Relaxed structures from a DFT study of these cases:
- an O vacancy with added 2 F near the interface of monoclinic HfO2(001) on amorphous SiO2
- an O vacancy near the interface of monoclinic HfO2(001) on amorphous SiO2

They can include metastable forms and reference structures, such as a clean host or a free molecule. Learned potentials proposed many of the starting structures, and made any amorphous part.

A periodic cell (F2Hf50O177Si39), relaxed in HSE06:
268
Lattice="11.4649 0 0 0.1224 11.5557 0 0 0 26.6217" pbc="T T T"
O 10.51 1.838 0.102
O 0.535 4.09 0.052
O 2.895 8.658 0.106
O 7.955 8.839 0.094
O 3.469 11.338 0.092
O 1.204 6.744 0.233
O 6.179 4.164 0.304
O 2.8 2.313 0.515
O 9.647 5.309 0.514
O 0.604 9.322 0.531
O 7.47 0.264 0.627
Hf 5.704 11.413 0.674
O 5.472 7.029 0.758
Hf 3.564 6.797 0.959
Hf 10.012 9.027 0.975
Hf 0.799 2.248 1.216
Hf 7.776 4.501 1.247
Hf 9.141 0.801 1.407
Hf 4.749 3.207 1.39
Hf 0.145 5.598 1.585
Hf 2.429 10.12 1.559
Hf 6.84 8.005 1.671
O 1.215 0.333 1.776
O 8.326 2.696 1.805
O 3.64 4.917 1.76
O 5.872 9.744 1.885
O 10.646 7.367 2.001
O 5.494 1.466 2.364
O 10.15 10.706 2.405
O 0.931 3.792 2.538
O 7.765 6.185 2.457
O 3.308 8.375 2.575
O 10.84 1.764 2.729
O 8.635 8.687 2.714
O 6.324 4.037 2.821
O 1.699 6.288 2.821
O 3.883 10.983 2.78
O 3.572 2.873 3.226
O 10.351 5.139 3.225
O 8.173 0.579 3.293
O 1.278 9.764 3.277
O 5.912 7.602 3.488
Hf 0.239 0.024 3.65
Hf 7.172 2.313 3.684
Hf 2.651 4.64 3.69
Hf 9.521 6.992 3.706
Hf 4.863 9.37 3.745
Hf 4.001 1.075 4.028
Hf 10.884 3.373 4.146
Hf 1.798 7.952 4.132
Hf 8.692 10.317 4.1
Hf 6.342 5.71 4.169
O 1.964 0.818 4.402
O 8.879 3.084 4.479
O 4.349 5.412 4.477
O 6.681 10.055 4.454
O 11.253 7.593 4.556
O 5.894 1.339 5.036
O 10.576 10.579 5.049
O 1.336 3.667 5.092
O 8.242 5.958 5.105
O 3.676 8.278 5.162
O 11.179 1.493 5.321
O 4.407 10.748 5.345
O 6.632 3.806 5.379
O 2.103 6.112 5.402
O 8.982 8.411 5.364
O 3.628 2.074 5.898
O 10.526 4.406 5.939
O 1.398 8.998 5.921
O 8.315 11.293 5.936
O 5.988 6.621 6.042
Hf 1.624 1.769 6.268
Hf 8.511 4.086 6.33
Hf 10.883 8.664 6.333
Hf 6.313 10.987 6.29
Hf 3.962 6.391 6.37
Hf 9.936 0.447 6.706
Hf 5.35 2.78 6.713
Hf 3.139 9.687 6.745
Hf 0.802 5.106 6.763
Hf 7.73 7.377 6.78
O 2.168 11.476 7.029
O 8.945 2.232 7.058
O 4.408 4.565 7.137
O 6.744 9.15 7.099
O 11.349 6.902 7.211
O 6.245 1.075 7.657
O 1.691 3.391 7.696
O 8.598 5.69 7.746
O 10.92 10.309 7.656
O 4.037 7.991 7.765
O 0.14 1.332 7.919
O 4.827 10.552 7.927
O 7.051 3.658 7.989
O 2.488 5.949 8.025
O 9.386 8.235 8.03
O 8.89 0.129 8.539
O 4.328 2.465 8.54
O 2.057 9.346 8.52
O 11.202 4.765 8.55
O 6.69 7.066 8.67
Hf 7.952 1.915 8.879
Hf 5.7 8.838 8.932
Hf 1.131 11.162 8.863
Hf 3.366 4.242 8.963
Hf 10.275 6.554 9.045
Hf 4.769 0.629 9.281
Hf 0.219 2.962 9.324
Hf 7.125 5.242 9.418
Hf 2.522 7.581 9.448
Hf 9.418 9.862 9.371
O 2.775 0.302 9.631
O 9.666 2.639 9.674
O 7.431 9.574 9.727
O 5.127 4.907 9.874
O 0.565 7.132 9.908
O 11.302 10.169 10.216
O 6.659 0.885 10.266
O 2.077 3.208 10.291
O 8.974 5.477 10.359
O 4.468 7.766 10.391
O 0.535 1.007 10.512
O 5.175 10.257 10.512
O 7.372 3.351 10.561
O 2.872 5.642 10.626
O 9.741 7.96 10.729
O 4.397 1.638 11.078
O 11.313 4.093 11.108
O 2.138 8.812 11.124
O 8.998 11.003 11.177
Hf 2.382 1.232 11.485
Hf 9.297 3.708 11.491
O 6.742 6.139 11.51
Hf 4.745 5.955 11.625
Hf 7.081 10.458 11.607
Hf 0.156 8.227 11.736
Hf 6.202 2.219 11.814
Hf 10.836 11.481 11.823
Hf 3.883 9.471 11.897
Hf 1.59 4.619 12.01
F 10.18 1.97 12.108
O 3.019 11.144 12.307
Hf 8.443 7.038 12.368
O 7.557 8.772 12.367
O 5.112 3.827 12.59
O 1.499 6.85 12.619
O 11.058 9.789 12.746
O 2.583 2.898 12.803
O 7.052 0.63 12.978
O 7.966 2.824 12.983
O 9.333 4.974 13.042
O 4.048 7.699 12.982
O 5.446 10.446 13.094
O 0.665 0.586 13.211
O 10.507 7.055 13.183
O 3.349 5.379 13.256
O 4.755 1.561 13.646
Si 4.011 3.075 13.564
O 0.454 4.721 13.611
Si 2.781 6.864 13.602
F 9.386 0.577 13.8
Si 8.106 1.506 13.888
Si 10.589 5.553 13.915
Si 5.042 0.005 14.242
O 8.027 6.897 14.331
O 1.658 9.746 14.293
Si 0.867 11.199 14.512
O 3.787 3.473 15.07
O 2.421 7.36 15.097
O 3.954 10.943 15.075
O 10.935 10.862 15.275
O 6.102 0.204 15.448
O 7.939 1.85 15.451
O 10.409 5.332 15.512
Si 1.689 8.732 15.57
O 9.057 8.959 15.58
O 1.597 0.394 15.692
Si 8.197 7.582 15.761
O 0.163 8.477 16.004
Si 10.436 9.584 16.111
Si 2.943 11.088 16.305
Si 6.687 1.371 16.392
O 6.749 7.892 16.389
O 5.727 2.651 16.626
Si 4.384 3.553 16.551
O 2.476 9.577 16.719
O 4.624 5.12 16.805
O 8.901 6.709 16.961
Si 10.178 5.732 17.06
O 3.453 0.327 17.547
O 3.256 2.983 17.547
O 11.478 6.501 17.629
O 4.531 7.68 17.623
O 10.222 10.037 17.631
O 7.073 0.751 17.822
Si 6.035 8.289 17.762
Si 4.105 6.148 17.943
O 6.209 9.876 17.908
O 2.525 6.035 18.13
O 9.972 4.533 18.172
Si 2.98 1.637 18.383
O 1.418 1.506 18.72
Si 1.096 6.316 18.799
Si 6.93 11.018 18.792
O 6.618 7.647 19.145
Si 9.974 10.456 19.151
O 4.881 5.669 19.274
O 8.373 10.592 19.401
O 10.621 0.28 19.457
O 3.917 1.706 19.681
Si 10.658 4.277 19.651
O 0.607 5.068 19.7
O 1.194 7.646 19.684
Si 0.282 1.351 19.863
O 10.951 2.737 19.978
Si 6.09 6.411 20.037
O 5.863 11.313 19.962
O 10.637 9.327 20.105
O 7.317 5.412 20.291
O 1.742 10.053 20.498
Si 0.647 8.847 20.579
Si 4.735 0.771 20.706
O 9.739 4.808 20.872
O 1.06 0.92 21.235
O 5.745 1.721 21.517
Si 8.282 4.981 21.511
O 5.454 6.831 21.476
Si 2.117 11.187 21.609
O 3.705 11.545 21.567
O 5.204 4.212 22.003
O 7.714 3.563 22.112
O 0.541 8.394 22.129
Si 6.21 2.996 22.364
Si 5.028 5.721 22.573
O 8.274 6.167 22.641
O 3.541 5.852 23.122
O 1.68 10.568 23.057
Si 0.728 9.289 23.454
O 6.062 2.472 23.897
O 6.004 5.866 23.852
Si 7.411 6.615 23.956
O 10.758 9.775 23.984
O 7.154 8.183 24.224
O 10.166 0.686 24.327
O 11.239 2.986 24.418
O 1.727 4.659 24.369
O 8.281 10.439 24.502
O 3.541 1.445 24.592
Si 3.228 5.181 24.571
O 1.343 8.386 24.633
O 10.739 5.511 24.755
Si 9.812 10.767 24.811
Si 4.818 2.44 24.903
O 4.162 3.902 24.934
Si 0.344 4.357 25.064
Si 11.11 1.612 25.207
O 8.178 6.039 25.264
Si 7.288 9.417 25.284
O 1.148 1.091 25.68
O 3.453 6.221 25.725
O 5.956 10.194 25.715
Si 9.705 6.221 25.766
Si 2.783 1.109 25.985
O 10.166 7.722 26.018
Si 1.396 8.223 26.225
O 5.226 1.838 26.371
O 9.98 10.772 26.427

A periodic cell (F2Hf50O177Si39, charge -1, net moment 1 μB), relaxed in HSE06:
268
Lattice="11.4649 0 0 0.1224 11.5557 0 0 0 26.6217" pbc="T T T"
O 0.54 4.097 0.05
O 10.511 1.848 0.105
O 2.886 8.661 0.092
O 7.952 8.841 0.093
O 3.469 11.343 0.082
O 1.192 6.75 0.213
O 6.194 4.17 0.306
O 2.802 2.318 0.513
O 9.642 5.314 0.502
O 0.598 9.328 0.517
O 7.465 0.266 0.635
Hf 5.697 11.418 0.693
O 5.462 7.032 0.764
Hf 3.552 6.799 0.964
Hf 10.01 9.028 0.977
Hf 0.802 2.248 1.22
Hf 7.788 4.497 1.257
Hf 9.141 0.798 1.413
Hf 4.759 3.211 1.391
Hf 0.148 5.601 1.584
Hf 2.429 10.12 1.553
O 3.644 4.913 1.749
Hf 6.84 7.998 1.674
O 1.215 0.331 1.768
O 8.335 2.693 1.81
O 5.881 9.739 1.882
O 10.646 7.365 1.995
O 5.498 1.464 2.357
O 10.153 10.701 2.401
O 0.935 3.793 2.535
O 7.77 6.18 2.462
O 3.313 8.377 2.563
O 10.845 1.762 2.729
O 8.638 8.683 2.709
O 6.33 4.03 2.825
O 1.712 6.289 2.801
O 3.896 10.984 2.76
O 3.583 2.874 3.223
O 10.354 5.135 3.22
O 8.182 0.577 3.297
O 1.285 9.761 3.27
O 5.922 7.599 3.492
Hf 0.242 0.022 3.653
Hf 7.181 2.31 3.697
Hf 2.653 4.636 3.689
Hf 9.521 6.989 3.711
Hf 4.87 9.367 3.744
Hf 4.007 1.071 4.028
Hf 1.804 7.949 4.132
Hf 8.695 10.309 4.107
Hf 10.889 3.369 4.155
Hf 6.35 5.702 4.181
O 1.971 0.817 4.386
O 6.684 10.058 4.443
O 8.887 3.077 4.485
O 4.354 5.409 4.464
O 11.26 7.583 4.546
O 5.902 1.332 5.031
O 10.582 10.573 5.04
O 1.344 3.659 5.085
O 8.255 5.95 5.114
O 3.683 8.271 5.15
O 11.187 1.486 5.314
O 4.41 10.744 5.331
O 6.645 3.796 5.386
O 2.106 6.1 5.393
O 8.988 8.402 5.354
O 3.637 2.059 5.891
O 1.404 8.98 5.915
O 8.319 11.275 5.942
O 10.538 4.389 5.953
O 5.993 6.595 6.045
Hf 1.631 1.762 6.268
Hf 10.887 8.647 6.334
Hf 6.313 10.972 6.299
Hf 8.52 4.069 6.354
Hf 3.965 6.374 6.372
Hf 9.939 0.44 6.714
Hf 5.359 2.764 6.722
Hf 3.151 9.675 6.743
Hf 0.817 5.092 6.782
Hf 7.737 7.357 6.794
O 2.167 11.459 7.003
O 8.96 2.227 7.07
O 4.41 4.548 7.121
O 6.729 9.117 7.062
O 11.354 6.882 7.208
O 10.924 10.291 7.637
O 6.256 1.061 7.654
O 1.698 3.372 7.684
O 8.621 5.662 7.768
O 4.043 7.972 7.751
O 0.148 1.317 7.904
O 4.832 10.54 7.915
O 7.059 3.642 8.009
O 2.5 5.931 8.021
O 9.39 8.212 8.004
O 8.916 0.127 8.543
O 4.338 2.458 8.528
O 2.073 9.333 8.507
O 11.228 4.75 8.591
O 6.717 7.045 8.675
Hf 1.15 11.15 8.848
Hf 7.952 1.903 8.916
Hf 5.699 8.818 8.928
Hf 3.383 4.229 8.967
Hf 10.275 6.534 9.054
Hf 4.789 0.632 9.305
Hf 0.216 2.925 9.337
Hf 9.407 9.838 9.356
Hf 7.147 5.216 9.466
Hf 2.546 7.575 9.462
O 2.775 0.318 9.601
O 9.678 2.607 9.712
O 7.423 9.58 9.653
O 5.143 4.901 9.859
O 0.582 7.101 9.896
O 11.323 10.139 10.18
O 6.679 0.886 10.26
O 2.078 3.209 10.269
O 9.017 5.437 10.414
O 4.485 7.764 10.377
O 0.524 1.004 10.485
O 5.174 10.256 10.495
O 7.416 3.317 10.602
O 2.893 5.622 10.632
O 9.752 7.949 10.678
O 4.405 1.641 11.072
O 2.153 8.8 11.108
O 11.306 3.911 11.207
O 9.004 10.911 11.158
Hf 2.395 1.23 11.478
O 6.757 6.108 11.505
Hf 9.28 3.62 11.566
Hf 7.055 10.448 11.587
Hf 4.756 5.905 11.652
Hf 0.181 8.232 11.691
Hf 10.837 11.447 11.76
Hf 6.229 2.175 11.937
Hf 3.93 9.46 11.922
Hf 1.6 4.595 12.007
F 9.785 1.699 12.186
Hf 8.459 7.032 12.342
O 7.564 8.726 12.296
O 3.036 11.132 12.253
O 5.086 3.904 12.56
O 1.498 6.849 12.575
O 11.063 9.783 12.713
O 2.593 2.899 12.78
O 6.754 0.489 12.893
O 4.051 7.634 12.957
O 0.678 0.642 13.107
O 9.379 4.944 13.105
O 10.524 7.056 13.118
O 5.437 10.246 13.137
O 7.799 2.96 13.162
O 3.302 5.353 13.281
O 4.862 1.702 13.623
Si 4.013 3.132 13.559
O 0.513 4.766 13.629
Si 2.755 6.854 13.584
Si 10.653 5.598 13.911
Si 5.42 0.091 14.074
O 1.68 9.823 14.21
O 8.09 6.952 14.327
Si 0.901 11.286 14.43
F 9.981 2.825 14.575
Si 8.432 3.225 14.665
O 2.37 7.416 15.05
O 4.195 11.256 14.968
O 3.689 3.481 15.066
O 10.897 11.014 15.103
O 6.386 0.292 15.391
O 10.518 5.515 15.522
Si 1.779 8.859 15.519
O 1.675 0.426 15.595
O 9.16 9.007 15.574
Si 8.253 7.661 15.744
O 7.967 2.25 15.879
O 0.283 8.754 16.107
Si 10.477 9.78 16.068
Si 3.134 11.213 16.13
O 6.804 8 16.358
Si 6.696 1.45 16.453
O 2.75 9.665 16.53
Si 4.263 3.533 16.555
O 5.538 2.568 16.673
O 4.578 5.095 16.794
O 8.905 6.776 16.968
Si 10.219 5.856 17.069
O 3.486 0.401 17.478
O 10.207 10.349 17.547
O 3.111 3.034 17.572
O 4.563 7.667 17.552
O 11.474 6.669 17.677
Si 6.042 8.321 17.725
O 6.994 0.796 17.903
Si 4.103 6.157 17.909
O 6.152 9.905 17.926
O 2.52 6.095 18.107
O 10.031 4.626 18.151
Si 2.944 1.636 18.36
O 1.396 1.407 18.735
Si 1.119 6.422 18.808
Si 6.885 11.036 18.813
O 6.616 7.662 19.109
Si 9.948 10.553 19.113
O 4.869 5.695 19.255
O 8.346 10.587 19.385
O 10.543 0.359 19.592
Si 10.69 4.359 19.635
O 3.891 1.705 19.659
O 0.613 5.19 19.722
O 1.293 7.739 19.703
Si 0.272 1.393 19.893
O 11.022 2.825 19.943
Si 6.08 6.438 20.009
O 10.663 9.356 19.951
O 5.835 11.291 20.018
O 7.306 5.436 20.273
Si 0.649 8.936 20.539
O 1.716 10.164 20.503
Si 4.715 0.797 20.701
O 9.733 4.84 20.851
O 1.045 1.011 21.289
O 5.737 1.766 21.479
Si 8.277 5.01 21.488
O 5.446 6.859 21.452
O 3.564 0.06 21.608
Si 2.097 11.27 21.638
O 5.197 4.243 21.994
O 7.708 3.596 22.101
O 0.486 8.488 22.09
Si 6.203 3.025 22.345
Si 5.024 5.753 22.556
O 8.271 6.2 22.616
O 3.54 5.878 23.119
O 1.659 10.616 23.074
Si 0.706 9.331 23.445
O 6.004 5.9 23.833
O 6.055 2.484 23.874
Si 7.416 6.641 23.938
O 10.738 9.798 23.994
O 7.159 8.206 24.218
O 10.153 0.708 24.337
O 11.243 2.998 24.418
O 1.735 4.665 24.364
O 8.265 10.466 24.514
O 3.538 1.462 24.587
Si 3.234 5.195 24.565
O 1.326 8.405 24.609
O 10.748 5.521 24.75
Si 9.796 10.791 24.822
Si 4.821 2.452 24.895
O 4.173 3.919 24.923
Si 0.352 4.367 25.063
Si 11.11 1.626 25.211
O 8.185 6.052 25.236
Si 7.28 9.431 25.291
O 1.147 1.1 25.676
O 3.451 6.232 25.722
O 5.946 10.2 25.724
Si 9.706 6.23 25.756
Si 2.784 1.118 25.982
O 10.162 7.731 26.01
Si 1.387 8.23 26.205
O 5.23 1.849 26.361
O 9.971 10.786 26.435

A periodic cell (F2Hf50O177Si39, charge -1, net moment 1 μB), relaxed in HSE06:
268
Lattice="11.4649 0 0 0.1224 11.5557 0 0 0 26.6217" pbc="T T T"
O 10.524 1.828 0.097
O 0.53 4.086 0.052
O 2.898 8.653 0.093
O 7.958 8.831 0.08
O 3.48 11.338 0.079
O 1.203 6.741 0.219
O 6.209 4.167 0.293
O 2.811 2.314 0.504
O 9.645 5.317 0.486
O 0.612 9.323 0.518
O 7.479 0.257 0.624
Hf 5.711 11.414 0.693
O 5.472 7.03 0.756
Hf 3.565 6.795 0.972
Hf 10.021 9.024 0.969
Hf 0.812 2.246 1.213
Hf 7.801 4.495 1.247
Hf 9.153 0.793 1.404
Hf 4.778 3.21 1.386
Hf 0.161 5.598 1.583
Hf 2.447 10.117 1.552
O 3.664 4.91 1.749
Hf 6.854 7.993 1.667
O 1.233 0.329 1.76
O 8.348 2.689 1.793
O 5.902 9.738 1.881
O 10.66 7.362 1.986
O 5.516 1.462 2.351
O 10.17 10.699 2.391
O 0.955 3.789 2.531
O 7.784 6.179 2.452
O 3.333 8.376 2.565
O 10.861 1.761 2.719
O 8.653 8.681 2.698
O 6.343 4.03 2.811
O 1.732 6.287 2.799
O 3.916 10.983 2.757
O 3.604 2.874 3.218
O 10.373 5.138 3.213
O 8.196 0.577 3.284
O 1.306 9.763 3.268
O 5.935 7.598 3.483
Hf 0.266 0.025 3.644
Hf 7.201 2.314 3.685
Hf 2.679 4.638 3.689
Hf 9.542 6.993 3.705
Hf 4.893 9.369 3.743
Hf 4.03 1.073 4.024
Hf 10.915 3.371 4.147
Hf 1.828 7.95 4.134
Hf 8.718 10.31 4.094
Hf 6.368 5.704 4.173
O 1.995 0.818 4.379
O 6.708 10.045 4.445
O 8.908 3.093 4.457
O 4.376 5.412 4.466
O 11.283 7.59 4.537
O 5.925 1.337 5.021
O 10.606 10.578 5.027
O 1.371 3.665 5.081
O 8.274 5.958 5.098
O 3.713 8.274 5.154
O 11.215 1.494 5.299
O 9.012 8.41 5.345
O 4.44 10.746 5.335
O 6.662 3.805 5.36
O 2.135 6.111 5.394
O 3.66 2.067 5.885
O 10.563 4.399 5.938
O 1.435 8.982 5.915
O 8.344 11.287 5.914
O 6.019 6.614 6.04
Hf 1.657 1.764 6.263
Hf 8.54 4.087 6.324
Hf 10.915 8.655 6.328
Hf 6.346 10.979 6.292
Hf 3.994 6.391 6.381
Hf 9.966 0.444 6.69
Hf 5.382 2.776 6.711
Hf 3.186 9.671 6.75
Hf 0.843 5.102 6.771
Hf 7.758 7.38 6.79
O 8.973 2.231 7.016
O 2.2 11.461 6.994
O 4.439 4.561 7.123
O 6.79 9.155 7.101
O 11.384 6.893 7.196
O 6.276 1.067 7.637
O 10.958 10.304 7.62
O 1.729 3.38 7.682
O 8.638 5.681 7.741
O 4.079 7.979 7.767
O 0.176 1.326 7.891
O 4.867 10.538 7.929
O 7.081 3.66 7.961
O 2.53 5.939 8.027
O 9.42 8.22 7.996
O 8.929 0.134 8.495
O 4.376 2.466 8.526
O 2.103 9.34 8.51
O 11.26 4.771 8.565
O 6.751 7.082 8.676
Hf 1.173 11.155 8.834
Hf 7.994 1.923 8.862
Hf 3.415 4.237 8.967
Hf 10.302 6.549 9.045
Hf 5.781 8.869 8.991
Hf 4.827 0.612 9.287
Hf 0.244 2.951 9.316
Hf 9.426 9.857 9.348
Hf 7.178 5.24 9.425
Hf 2.585 7.588 9.458
O 2.809 0.319 9.579
O 9.707 2.655 9.62
O 7.468 9.62 9.745
O 5.165 4.922 9.866
O 0.611 7.115 9.889
O 6.73 0.911 10.239
O 11.372 10.126 10.166
O 2.105 3.228 10.278
O 9.033 5.454 10.361
O 4.525 7.799 10.399
O 0.574 1.004 10.479
O 7.442 3.373 10.516
O 5.222 10.321 10.548
O 2.917 5.647 10.649
O 9.765 7.959 10.684
O 4.389 1.665 11.031
O 2.203 8.793 11.129
O 9.098 10.99 11.069
O 11.329 3.981 11.155
Hf 2.426 1.25 11.438
Hf 9.29 3.645 11.512
O 6.772 6.158 11.487
Hf 4.777 5.944 11.647
Hf 0.186 8.197 11.696
Hf 6.187 2.259 11.774
Hf 7.226 10.675 11.784
Hf 10.906 11.423 11.757
Hf 3.96 9.499 11.902
F 9.988 1.774 11.986
Hf 1.604 4.609 12.019
O 3.001 11.137 12.244
Hf 8.415 7.106 12.36
O 7.545 8.822 12.361
O 5.109 3.94 12.584
O 1.499 6.845 12.619
O 11.065 9.736 12.7
O 2.626 2.901 12.793
O 7.852 2.657 12.973
O 4.061 7.695 12.989
O 9.317 4.873 13.076
O 10.476 7.003 13.132
O 0.608 0.587 13.22
O 5.468 10.564 13.19
O 3.327 5.381 13.311
O 8.02 0.133 13.451
O 4.92 1.695 13.598
Si 4.045 3.161 13.562
O 0.464 4.72 13.61
Si 2.776 6.882 13.607
Si 10.572 5.516 13.892
Si 8.369 1.56 14.087
Si 4.989 0.152 14.268
O 7.968 6.869 14.312
O 1.582 9.811 14.309
F 9.897 1.843 14.396
Si 0.702 11.214 14.524
O 3.701 11.389 14.931
O 3.751 3.426 15.092
O 2.39 7.423 15.084
O 10.696 10.818 15.111
O 10.428 5.375 15.503
O 5.935 0.257 15.563
O 7.79 1.947 15.563
Si 1.716 8.816 15.582
O 9.087 8.787 15.686
O 1.295 0.342 15.836
Si 8.126 7.484 15.772
Si 10.382 9.607 16.129
O 0.231 8.637 16.169
Si 2.828 11.23 16.262
O 6.688 7.887 16.376
Si 6.576 1.427 16.466
Si 4.288 3.591 16.588
O 2.642 9.65 16.63
O 5.61 2.693 16.782
O 4.516 5.174 16.776
Si 10.095 5.679 17.048
O 8.718 6.506 16.953
O 3.351 0.446 17.511
O 3.127 3.089 17.594
O 4.46 7.722 17.609
O 10.129 10.206 17.599
O 11.296 6.564 17.679
Si 5.975 8.301 17.744
O 6.983 0.784 17.89
Si 3.996 6.201 17.911
O 6.175 9.881 17.909
O 2.405 6.118 18.047
O 9.976 4.446 18.135
Si 2.898 1.716 18.403
O 1.348 1.553 18.784
Si 0.994 6.367 18.77
Si 6.863 11.028 18.812
O 6.542 7.64 19.126
Si 9.905 10.517 19.148
O 4.744 5.71 19.259
O 8.307 10.609 19.433
O 10.544 0.328 19.525
Si 10.624 4.288 19.638
O 3.868 1.736 19.681
O 0.565 5.097 19.674
O 1.143 7.682 19.672
Si 0.22 1.383 19.927
Si 5.99 6.41 20.008
O 5.777 11.288 19.979
O 10.911 2.776 20.078
O 10.591 9.356 20.052
O 7.206 5.391 20.25
O 1.687 10.091 20.497
Si 0.591 8.884 20.559
Si 4.68 0.789 20.7
O 9.666 4.878 20.8
O 1 0.937 21.292
O 5.712 1.734 21.494
Si 8.213 5.006 21.453
O 5.392 6.835 21.461
O 3.529 0.025 21.577
Si 2.071 11.207 21.624
O 5.171 4.218 22.011
O 7.685 3.581 22.075
O 0.485 8.419 22.107
Si 6.187 3.003 22.345
Si 4.999 5.73 22.574
O 8.216 6.202 22.573
O 3.517 5.856 23.137
O 1.66 10.56 23.066
Si 0.703 9.283 23.45
O 5.988 5.891 23.84
O 6.067 2.469 23.877
Si 7.399 6.639 23.922
O 10.736 9.767 23.986
O 7.144 8.203 24.207
O 10.172 0.683 24.322
O 11.228 2.986 24.416
O 1.74 4.62 24.38
O 8.27 10.455 24.502
O 3.554 1.449 24.585
Si 3.23 5.171 24.585
O 1.331 8.374 24.617
O 10.761 5.519 24.739
Si 9.803 10.771 24.811
Si 4.834 2.439 24.899
O 4.186 3.905 24.931
Si 0.345 4.35 25.064
Si 11.118 1.607 25.202
O 8.201 6.052 25.199
Si 7.281 9.425 25.283
O 1.16 1.091 25.66
O 3.45 6.212 25.735
Si 9.714 6.23 25.74
O 5.951 10.198 25.719
Si 2.793 1.11 25.977
O 10.173 7.729 26
Si 1.398 8.22 26.214
O 5.245 1.84 26.364
O 9.981 10.773 26.422
